Relaxed structures: ZrSe2 on MoTeS

In the stack, the two sheets are strained by up to about 3% to share a cell.

The stack (Mo4S4Se6Te4Zr3), relaxed in r2SCAN+rVV10:
21
Lattice="6.6418 0 0 -3.3209 5.7519 0 0 0 23.8336" pbc="T T F"
Te 0 1.917 6.988
Te 3.321 1.917 6.988
Te -1.66 4.794 6.987
Te 1.661 4.793 6.988
Mo -0.001 0 8.891
Mo 3.323 0.001 8.891
Mo -1.661 2.877 8.891
Mo 1.66 2.873 8.891
S -0.004 1.918 10.371
S 3.322 1.918 10.374
S -1.659 4.798 10.363
S 1.662 4.788 10.368
Se 4.738 0.174 13.717
Se 1.419 2.088 13.715
Se -1.905 4 13.722
Zr 0.309 0.171 15.264
Zr 3.631 2.088 15.267
Zr 0.31 4.004 15.265
Se 2.524 0.17 16.82
Se -0.796 2.087 16.821
Se 2.523 4.005 16.82
